Relaxed structures: β-Al0.5In0.25Ga1.25O3/β-Al1.5Ga0.5O3 on β-Al0.75Ga1.25O3(001)

Each layer is strained to the substrate's lattice, and an alloy is one ordered cell. In a superlattice, the layers' middles were held while the interfaces relaxed.

A superlattice of the two layers (Al20Ga17In3O60), relaxed in r2SCAN:
100
Lattice="12.086 0 0 0 2.991 0 5.1982 0 27.9849" pbc="T T T"
O 8.053 1.496 0.495
O 1.792 0 0.661
Ga 4.503 1.496 1.11
Ga 10.74 0 1.218
O 5.492 0 1.448
O 11.744 1.496 1.5
In 7.545 0 1.846
Al 1.447 1.496 1.817
O 3.246 1.496 2.464
O 9.554 0 2.663
O 1.269 0 3.167
O 7.475 1.496 3.405
Ga 3.129 0 3.853
Al 9.343 1.496 4.027
O 5.03 0 4.231
O 11.161 1.496 4.342
Ga 12.165 0 4.629
Ga 6.038 1.496 4.564
O 2.726 1.496 5.02
O 9.03 0 5.127
O 6.668 1.496 6.251
O 12.583 0 6.436
Ga 3.11 1.496 6.806
Ga 9.39 0 6.935
O 4.121 0 7.101
O 10.402 1.496 7.22
In 6.168 0 7.6
Al 12.185 1.496 7.571
O 1.906 1.496 8.213
O 8.199 0 8.39
O 12.004 0 8.909
O 6.118 1.496 9.147
Ga 1.781 0 9.595
Al 7.994 1.496 9.763
O 3.686 0 9.95
O 9.809 1.496 10.076
Ga 4.68 1.496 10.292
Ga 10.816 0 10.369
O 13.436 1.496 10.756
O 7.675 0 10.857
O 5.306 1.496 11.977
O 11.237 0 12.185
Ga 13.797 1.496 12.548
Ga 8.044 0 12.648
O 2.73 0 12.809
O 9.063 1.496 12.949
In 4.77 0 13.305
Al 10.843 1.496 13.318
O 12.619 1.496 13.987
O 6.822 0 14.062
O 10.669 0 14.698
O 4.726 1.496 14.853
Al 12.496 0 15.319
Al 6.626 1.496 15.408
O 14.355 0 15.586
O 8.473 1.496 15.681
Al 9.368 0 15.95
Ga 3.254 1.496 15.982
O 12.229 1.496 16.444
O 6.318 0 16.51
O 9.733 0 17.677
O 3.764 1.496 17.72
Al 6.664 0 18.224
Ga 12.677 1.496 18.22
O 13.719 0 18.516
O 7.57 1.496 18.489
Al 15.575 0 18.818
Al 9.43 1.496 18.792
O 5.328 0 19.437
O 11.264 1.496 19.446
O 9.272 0 20.178
O 15.422 1.496 20.169
Al 11.111 0 20.797
Al 5.169 1.496 20.823
O 12.967 0 21.099
O 7.029 1.496 21.126
Al 7.944 0 21.407
Ga 14.001 1.496 21.394
O 4.88 0 21.94
O 10.819 1.496 21.907
O 8.319 0 23.127
O 14.466 1.496 23.16
Al 5.254 0 23.66
Ga 11.284 1.496 23.673
O 6.163 1.496 23.938
O 12.318 0 23.98
Al 8.014 1.496 24.247
Al 14.189 0 24.273
O 16.027 0 24.899
O 9.86 1.496 24.889
O 7.857 0 25.621
O 14.034 1.496 25.599
Al 9.688 0 26.225
Al 15.883 1.496 26.297
O 11.541 0 26.568
O 5.66 1.496 26.627
Ga 12.598 1.496 26.788
Al 6.576 0 26.92
O 9.354 1.496 27.317
O 15.589 0 27.39
